Relaxed structures from a DFT study of these cases:
- solid Co(tBu-amd)2; molecular crystal, 2 formula units per primitive cell
- gaseous Co(tBu-amd)2; 2 formula units per primitive cell

They can include metastable forms, forms that only their symmetry keeps from distorting, and reference structures, such as a clean host or a free molecule. Many lattices were held, and may come from another functional.

The crystal (CoC20H42N4, net moment 6 μB), relaxed in rev-vdW-DF2 with the lattice free:
{"group": "Aea2", "cell": {"a": 14.742, "b": 13.498, "c": 11.38}, "sites": [["C", "8b", 0.0079, 0.2977, 0.1953], ["C", "8b", 0.0106, 0.1908, 0.2432], ["C", "8b", 0.0408, 0.199, 0.5758], ["C", "8b", 0.106, 0.3322, 0.1754], ["C", "8b", 0.1122, 0.1337, 0.8329], ["C", "8b", 0.1693, 0.4227, 0.5277], ["C", "8b", 0.1814, 0.2155, 0.8218], ["C", "8b", 0.1999, 0.0185, 0.9668], ["C", "8b", 0.2198, 0.4934, 0.8849], ["C", "8b", 0.2302, 0.0919, 0.0625], ["Co", "4a", 0, 0, 0.847], ["H", "8b", 0.0065, 0.2483, 0.5124], ["H", "8b", 0.04, 0.1227, 0.5409], ["H", "8b", 0.0421, 0.1414, 0.1778], ["H", "8b", 0.0508, 0.1878, 0.3247], ["H", "8b", 0.0572, 0.339, 0.7623], ["H", "8b", 0.1064, 0.4095, 0.1439], ["H", "8b", 0.1108, 0.4376, 0.5853], ["H", "8b", 0.1118, 0.2231, 0.5821], ["H", "8b", 0.14, 0.2847, 0.1101], ["H", "8b", 0.1446, 0.3294, 0.2581], ["H", "8b", 0.1478, 0.3676, 0.4618], ["H", "8b", 0.1654, 0.4564, 0.9353], ["H", "8b", 0.168, 0.2731, 0.8885], ["H", "8b", 0.1738, 0.1063, 0.1236], ["H", "8b", 0.1787, 0.2512, 0.7353], ["H", "8b", 0.1898, 0.0593, 0.3435], ["H", "8b", 0.2128, 0.0609, 0.6134], ["H", "8b", 0.2247, 0.3911, 0.5809], ["H", "8b", 0.2422, 0.4431, 0.8144], ["H", "8b", 0.2474, 0.1631, 0.5254], ["H", "8b", 0.2495, 0.1882, 0.336], ["N", "8b", 0.0314, 0.1313, 0.7784], ["N", "8b", 0.1203, 0.0533, 0.9012]]}

A free molecule (20 C, 1 Co, 42 H and 4 N atoms, net moment 3 μB), relaxed in rev-vdW-DF2:
67
pbc="F F F"
H -0.265 1.233 -2.788
H -1.186 0.722 -4.238
H -0.371 -0.494 -3.206
H -3.873 1.652 -1.79
H -3.208 1.941 -3.414
H -2.301 2.468 -1.967
H -2.54 -1.768 -2.831
H -3.241 -0.619 -4.004
H -4.041 -0.887 -2.442
H -1.969 1.255 3.161
H -2.658 0.097 4.335
H -3.563 0.52 2.864
H -3.671 -2.046 2.312
H -2.141 -2.932 2.078
H -2.665 -2.456 3.716
H 0.075 -1.848 2.683
H -0.569 -1.261 4.248
H 0.145 -0.113 3.071
H -0.38 3.031 0.168
H 0.429 4.284 1.162
H 0.041 2.682 1.862
H 3.152 3.115 -1.138
H 2.231 4.52 -0.555
H 1.431 3.28 -1.564
H 2.463 2.276 2.519
H 2.738 3.948 1.959
H 3.776 2.636 1.367
H 2.053 -1.81 -2.819
H 3.126 -3.188 -2.436
H 3.714 -1.52 -2.249
H 0.683 -3.162 0.395
H 1.386 -4.145 -0.927
H 0.292 -2.774 -1.297
H 4.299 -2.112 0.242
H 2.98 -2.617 1.331
H 3.601 -3.737 0.088
H -4.307 -0.288 1.171
H -4.169 -1.548 -0.072
H -4.434 0.142 -0.549
H 4.384 -0.22 -0.859
H 4.358 0.301 0.838
H 4.185 1.5 -0.46
N -1.722 0.023 -0.987
N -1.57 -0.474 1.131
N 1.53 1.248 0.206
N 1.771 -0.856 -0.314
C -0.928 0.456 -3.201
C -2.944 1.673 -2.378
C -3.061 -0.803 -2.932
C -2.556 0.329 3.262
C -2.633 -2.138 2.662
C -0.464 -1.025 3.178
C 0.375 3.204 0.952
C 2.17 3.439 -0.763
C 2.746 2.89 1.65
C 2.834 -2.169 -2.131
C 1.092 -3.127 -0.627
C 3.362 -2.682 0.3
C -3.916 -0.503 0.17
C 3.919 0.481 -0.157
C -2.196 0.326 -2.339
C -1.843 -0.823 2.526
C 1.743 2.666 0.501
C 2.295 -2.171 -0.687
C -2.42 -0.309 0.108
C 2.422 0.295 -0.1
Co 0.001 -0.007 0.004

A free molecule (20 C, 1 Co, 42 H and 4 N atoms, net moment 3 μB), relaxed in rev-vdW-DF2:
67
pbc="F F F"
H -0.292 1.248 -2.794
H -1.203 0.712 -4.241
H -0.367 -0.483 -3.201
H -3.907 1.609 -1.8
H -3.244 1.9 -3.424
H -2.349 2.451 -1.98
H -2.512 -1.792 -2.821
H -3.235 -0.663 -3.998
H -4.028 -0.937 -2.434
H -1.988 1.254 3.169
H -2.661 0.084 4.34
H -3.572 0.498 2.87
H -3.645 -2.067 2.315
H -2.105 -2.933 2.075
H -2.631 -2.467 3.716
H 0.098 -1.82 2.682
H -0.553 -1.245 4.249
H 0.144 -0.085 3.074
H -0.382 3.047 0.126
H 0.417 4.3 1.127
H 0.019 2.699 1.824
H 3.164 3.127 -1.142
H 2.236 4.532 -0.571
H 1.449 3.291 -1.587
H 2.433 2.294 2.509
H 2.718 3.964 1.948
H 3.76 2.648 1.372
H 2.077 -1.825 -2.814
H 3.149 -3.196 -2.407
H 3.733 -1.526 -2.232
H 0.68 -3.145 0.402
H 1.397 -4.14 -0.903
H 0.304 -2.776 -1.298
H 4.298 -2.093 0.269
H 2.97 -2.586 1.353
H 3.601 -3.719 0.127
H -4.306 -0.311 1.174
H -4.152 -1.578 -0.06
H -4.439 0.105 -0.548
H 4.387 -0.207 -0.853
H 4.35 0.317 0.843
H 4.185 1.514 -0.457
N -1.727 0.022 -0.986
N -1.566 -0.464 1.134
N 1.526 1.262 0.189
N 1.771 -0.844 -0.321
C -0.941 0.457 -3.202
C -2.977 1.644 -2.387
C -3.051 -0.837 -2.926
C -2.562 0.32 3.268
C -2.606 -2.147 2.662
C -0.452 -1.005 3.179
C 0.364 3.221 0.917
C 2.178 3.451 -0.778
C 2.727 2.906 1.642
C 2.853 -2.175 -2.115
C 1.099 -3.12 -0.617
C 3.36 -2.663 0.326
C -3.913 -0.528 0.175
C 3.918 0.495 -0.155
C -2.206 0.31 -2.34
C -1.833 -0.82 2.528
C 1.737 2.68 0.482
C 2.301 -2.162 -0.676
C -2.419 -0.315 0.111
C 2.42 0.308 -0.107
Co 0 0.001 -0.001
